Relaxed structures from a DFT study of CHF3 adsorbed on Si(100)-(2×1), with one NH2 and one H on each dimer, and every NH2 on the same side of the row

They can include metastable forms and reference structures, such as a clean host or a free molecule. Learned potentials proposed many of the starting structures, and made any amorphous part.

A slab (CF3H29N4Si56), relaxed in r2SCAN+rVV10 with the first 32 atoms held:
93
Lattice="10.8715 0 0 0 10.8715 0 0 0 28" pbc="T T F"
H 0.806 0.806 5.006
H 6.239 0.804 5
H 1.912 1.912 5.006
H 7.35 1.914 5
H 3.524 3.524 5.006
H 8.957 3.522 5
H 4.63 4.63 5.006
H 10.068 4.632 5
H 0.804 6.239 5
H 6.242 6.242 5.006
H 7.348 7.348 5.006
H 1.914 7.35 5
H 3.522 8.957 5
H 8.959 8.959 5.006
H 4.632 10.068 5
H 10.066 10.066 5.006
Si 0 0 5.928
Si 5.436 0 5.928
Si 2.718 2.718 5.928
Si 8.154 2.718 5.928
Si 0 5.436 5.928
Si 5.436 5.436 5.928
Si 2.718 8.154 5.928
Si 8.154 8.154 5.928
Si 4.077 1.359 7.287
Si 9.513 1.359 7.287
Si 1.359 4.077 7.287
Si 6.795 4.077 7.287
Si 4.077 6.795 7.287
Si 9.513 6.795 7.287
Si 1.359 9.513 7.287
Si 6.795 9.513 7.287
Si 8.13 0.022 8.645
Si 5.459 2.691 8.642
Si 10.849 2.741 8.644
Si 8.177 5.417 8.644
Si 2.695 5.459 8.642
Si 0.017 8.133 8.645
Si 5.413 8.179 8.645
Si 2.743 10.851 8.643
Si 1.361 1.359 9.919
Si 4.076 4.071 9.913
Si 6.8 6.803 9.922
Si 9.506 9.512 9.928
Si 6.792 1.353 10.084
Si 9.511 4.077 10.08
Si 1.358 6.796 10.076
Si 4.082 9.52 10.084
Si 2.721 2.716 11.239
Si 5.448 5.422 11.219
Si 0.007 10.867 11.235
Si 8.147 8.16 11.261
Si 8.158 2.706 11.475
Si 0.007 5.431 11.475
Si 2.721 8.156 11.469
Si 5.446 10.865 11.5
Si 9.605 1.292 12.719
Si 4.005 1.433 12.732
Si 1.444 4.011 12.727
Si 6.729 4.142 12.715
Si 4.16 6.718 12.686
Si 9.449 6.86 12.723
Si 1.296 9.585 12.726
Si 6.875 9.446 12.779
Si 2.207 0.511 13.945
Si 4.926 3.239 13.936
Si 7.647 5.94 13.921
Si 10.374 8.654 13.936
Si 0.514 2.237 13.97
Si 3.235 4.963 13.955
Si 5.913 7.635 13.96
Si 8.697 10.392 13.983
H 2.578 0.134 15.345
H 5.301 2.88 15.338
H 8.017 5.561 15.324
H 10.753 8.277 15.337
N 8.478 0.044 15.629
N 0.198 2.731 15.609
N 2.943 5.511 15.59
N 5.304 8 15.552
H 10.589 3.613 15.73
H 2.288 6.279 15.679
H 7.928 0.875 15.802
H 4.651 7.303 15.901
H 10.642 2.035 16.207
H 5.11 10.55 16.153
H 2.682 4.791 16.255
H 5.985 8.195 16.275
H 8.297 10.233 16.351
C 5.304 10.834 17.189
F 5.863 1.18 17.274
F 6.162 9.96 17.76
F 4.182 10.836 17.907

A slab (CF3H29N4Si56), relaxed in r2SCAN+rVV10 with the first 32 atoms held:
93
Lattice="10.8715 0 0 0 10.8715 0 0 0 28" pbc="T T F"
H 0.806 0.806 5.006
H 6.239 0.804 5
H 1.912 1.912 5.006
H 7.35 1.914 5
H 3.524 3.524 5.006
H 8.957 3.522 5
H 4.63 4.63 5.006
H 10.068 4.632 5
H 0.804 6.239 5
H 6.242 6.242 5.006
H 7.348 7.348 5.006
H 1.914 7.35 5
H 3.522 8.957 5
H 8.959 8.959 5.006
H 4.632 10.068 5
H 10.066 10.066 5.006
Si 0 0 5.928
Si 5.436 0 5.928
Si 2.718 2.718 5.928
Si 8.154 2.718 5.928
Si 0 5.436 5.928
Si 5.436 5.436 5.928
Si 2.718 8.154 5.928
Si 8.154 8.154 5.928
Si 4.077 1.359 7.287
Si 9.513 1.359 7.287
Si 1.359 4.077 7.287
Si 6.795 4.077 7.287
Si 4.077 6.795 7.287
Si 9.513 6.795 7.287
Si 1.359 9.513 7.287
Si 6.795 9.513 7.287
Si 8.131 0.025 8.645
Si 5.461 2.696 8.643
Si 10.848 2.739 8.644
Si 8.176 5.411 8.643
Si 2.696 5.459 8.644
Si 0.023 8.134 8.644
Si 5.412 8.178 8.642
Si 2.737 10.85 8.644
Si 1.356 1.359 9.924
Si 4.08 4.079 9.918
Si 6.792 6.792 9.915
Si 9.517 9.519 9.922
Si 6.797 1.362 10.085
Si 9.509 4.071 10.082
Si 1.36 6.797 10.081
Si 4.075 9.513 10.08
Si 2.726 2.714 11.232
Si 5.438 5.436 11.241
Si 8.158 8.146 11.224
Si 0 0.005 11.254
Si 8.161 2.709 11.494
Si 0.006 5.424 11.47
Si 2.726 8.149 11.482
Si 5.439 10.869 11.476
Si 4.01 1.431 12.725
Si 1.454 4.012 12.714
Si 6.721 4.146 12.729
Si 4.168 6.732 12.735
Si 9.44 6.853 12.707
Si 6.884 9.442 12.708
Si 1.294 9.582 12.728
Si 9.604 1.298 12.763
Si 2.217 0.506 13.944
Si 4.92 3.229 13.942
Si 7.647 5.944 13.936
Si 10.361 8.644 13.915
Si 0.543 2.247 13.984
Si 3.229 4.958 13.972
Si 5.964 7.677 13.968
Si 8.664 10.367 13.963
H 2.601 0.131 15.343
H 5.301 2.847 15.34
H 8.034 5.572 15.335
H 10.728 8.242 15.31
N 0.31 2.787 15.62
N 2.902 5.45 15.607
N 5.687 8.2 15.611
N 8.307 10.777 15.627
H 2.473 6.357 15.737
H 5.089 9.01 15.722
H 7.983 0.848 15.799
H 10.582 3.586 15.772
H 7.692 10.124 16.102
H 2.432 4.77 16.192
H 0.169 2.101 16.349
H 5.379 7.484 16.259
H 10.312 10.138 16.815
F 1.181 9.344 17.468
C 0.132 10.157 17.66
F 0.611 0.534 17.843
F 10.389 9.785 18.788

A slab (CF3H29N4Si56), relaxed in r2SCAN+rVV10 with the first 32 atoms held:
93
Lattice="10.8715 0 0 0 10.8715 0 0 0 28" pbc="T T F"
H 0.806 0.806 5.006
H 6.239 0.804 5
H 1.912 1.912 5.006
H 7.35 1.914 5
H 3.524 3.524 5.006
H 8.957 3.522 5
H 4.63 4.63 5.006
H 10.068 4.632 5
H 0.804 6.239 5
H 6.242 6.242 5.006
H 7.348 7.348 5.006
H 1.914 7.35 5
H 3.522 8.957 5
H 8.959 8.959 5.006
H 4.632 10.068 5
H 10.066 10.066 5.006
Si 0 0 5.928
Si 5.436 0 5.928
Si 2.718 2.718 5.928
Si 8.154 2.718 5.928
Si 0 5.436 5.928
Si 5.436 5.436 5.928
Si 2.718 8.154 5.928
Si 8.154 8.154 5.928
Si 4.077 1.359 7.287
Si 9.513 1.359 7.287
Si 1.359 4.077 7.287
Si 6.795 4.077 7.287
Si 4.077 6.795 7.287
Si 9.513 6.795 7.287
Si 1.359 9.513 7.287
Si 6.795 9.513 7.287
Si 8.132 0.023 8.643
Si 5.46 2.696 8.643
Si 10.849 2.739 8.645
Si 8.177 5.41 8.643
Si 2.696 5.46 8.642
Si 0.023 8.134 8.644
Si 5.411 8.177 8.643
Si 2.736 10.851 8.646
Si 1.354 1.358 9.928
Si 4.078 4.08 9.917
Si 6.793 6.792 9.915
Si 9.516 9.519 9.924
Si 6.798 1.36 10.079
Si 9.512 4.073 10.083
Si 1.36 6.797 10.079
Si 4.072 9.512 10.081
Si 2.722 2.72 11.234
Si 5.442 5.431 11.239
Si 8.159 8.146 11.226
Si 10.867 0.003 11.259
Si 8.165 2.702 11.486
Si 0.01 5.429 11.473
Si 2.719 8.15 11.486
Si 5.438 10.868 11.471
Si 4.011 1.431 12.717
Si 1.451 4.017 12.725
Si 6.729 4.137 12.719
Si 4.16 6.722 12.729
Si 9.443 6.856 12.71
Si 6.868 9.432 12.707
Si 1.285 9.577 12.74
Si 9.588 1.286 12.766
Si 2.213 0.515 13.926
Si 4.93 3.223 13.935
Si 7.645 5.94 13.917
Si 10.354 8.647 13.938
Si 0.532 2.24 13.969
Si 3.24 4.95 13.98
Si 5.939 7.663 13.956
Si 8.638 10.34 13.968
H 2.581 0.187 15.339
H 5.31 2.836 15.332
H 8.025 5.572 15.32
H 10.693 8.264 15.343
N 0.317 2.741 15.626
N 2.964 5.457 15.619
N 5.478 8.178 15.559
N 8.108 10.567 15.622
H 7.409 0.412 15.777
H 10.57 3.521 15.802
H 2.518 6.353 15.759
H 6.211 8.681 16.048
H 2.546 4.773 16.238
H 5.119 7.438 16.154
H 0.167 2.026 16.325
H 8.827 10.652 16.328
F 2.131 8.423 16.642
H 3.751 9.599 16.668
C 3.024 9.148 17.341
F 2.346 10.068 18.04
F 3.628 8.325 18.211

A slab (CF3H29N4Si56), relaxed in r2SCAN+rVV10 with the first 32 atoms held:
93
Lattice="10.8715 0 0 0 10.8715 0 0 0 28" pbc="T T F"
H 0.806 0.806 5.006
H 6.239 0.804 5
H 1.912 1.912 5.006
H 7.35 1.914 5
H 3.524 3.524 5.006
H 8.957 3.522 5
H 4.63 4.63 5.006
H 10.068 4.632 5
H 0.804 6.239 5
H 6.242 6.242 5.006
H 7.348 7.348 5.006
H 1.914 7.35 5
H 3.522 8.957 5
H 8.959 8.959 5.006
H 4.632 10.068 5
H 10.066 10.066 5.006
Si 0 0 5.928
Si 5.436 0 5.928
Si 2.718 2.718 5.928
Si 8.154 2.718 5.928
Si 0 5.436 5.928
Si 5.436 5.436 5.928
Si 2.718 8.154 5.928
Si 8.154 8.154 5.928
Si 4.077 1.359 7.287
Si 9.513 1.359 7.287
Si 1.359 4.077 7.287
Si 6.795 4.077 7.287
Si 4.077 6.795 7.287
Si 9.513 6.795 7.287
Si 1.359 9.513 7.287
Si 6.795 9.513 7.287
Si 8.132 0.023 8.643
Si 5.457 2.698 8.643
Si 10.849 2.74 8.643
Si 8.174 5.414 8.644
Si 2.695 5.462 8.644
Si 0.025 8.132 8.644
Si 5.411 8.176 8.643
Si 2.741 10.847 8.644
Si 1.359 1.358 9.919
Si 4.079 4.085 9.921
Si 6.79 6.794 9.921
Si 9.516 9.514 9.919
Si 6.793 1.359 10.078
Si 9.514 4.078 10.078
Si 1.363 6.799 10.085
Si 4.073 9.506 10.084
Si 2.721 2.72 11.23
Si 8.155 8.152 11.23
Si 0.009 10.865 11.243
Si 5.434 5.44 11.251
Si 8.158 2.713 11.473
Si 0.009 5.431 11.475
Si 2.727 8.143 11.498
Si 5.44 10.86 11.472
Si 9.601 1.298 12.721
Si 4.011 1.428 12.707
Si 1.457 4.019 12.723
Si 6.729 4.143 12.721
Si 9.442 6.86 12.711
Si 6.884 9.447 12.721
Si 1.293 9.581 12.742
Si 4.169 6.73 12.763
Si 2.205 0.533 13.924
Si 4.936 3.209 13.928
Si 7.655 5.935 13.935
Si 10.346 8.661 13.925
Si 0.511 2.252 13.957
Si 3.248 4.932 13.988
Si 5.979 7.672 13.982
Si 8.669 10.395 13.96
H 2.603 0.213 15.332
H 5.314 2.819 15.324
H 8.044 5.559 15.332
H 10.677 8.267 15.332
N 8.371 0.003 15.613
N 0.191 2.745 15.598
N 2.954 5.345 15.648
N 5.737 8.178 15.633
H 7.873 0.877 15.732
H 10.658 3.665 15.722
H 2.505 6.228 15.845
H 5.168 9.007 15.756
F 2.583 8.421 15.963
H 10.565 2.083 16.181
H 2.56 4.62 16.234
H 7.927 10.169 16.191
H 5.392 7.464 16.264
H 1.233 9.677 16.755
C 1.993 8.954 17.05
F 1.458 7.95 17.755
F 2.946 9.529 17.791
